Relaxed structures from a DFT study of the gas-phase ligand exchange ZrCl4 + AlH3 → ZrHCl3 + AlH2Cl

They can include metastable forms and fragments. Learned potentials proposed many of the starting structures.

A free molecule (4 Cl and 1 Zr atoms, singlet), relaxed in ωB97X-D3(BJ):
5
pbc="F F F"
Zr 0.002 -0.001 0
Cl -0.001 1.325 1.895
Cl -2.157 -0.693 -0.452
Cl 1.348 -1.849 0.349
Cl 0.808 1.217 -1.792

A free molecule (3 Cl, 1 H and 1 Zr atoms, singlet), relaxed in ωB97X-D3(BJ):
5
pbc="F F F"
Zr -0.002 -0.005 -0.002
Cl -0.212 -0.071 2.302
Cl 2.197 0.132 -0.712
Cl -1.382 1.564 -0.997
H -0.601 -1.621 -0.591

An intermediate (1 Al, 4 Cl, 3 H and 1 Zr atoms, singlet), relaxed in ωB97X-D3(BJ):
9
pbc="F F F"
Zr -0.775 -0.163 0.72
Cl -1.153 1.613 2.175
Cl 1.892 0.209 0.923
Cl -0.612 -2.159 1.906
Cl -2.721 -0.36 -0.529
Al 1.178 0.253 -1.156
H 0.214 -1.074 -0.901
H 2.095 0.475 -2.399
H -0.116 1.206 -0.739
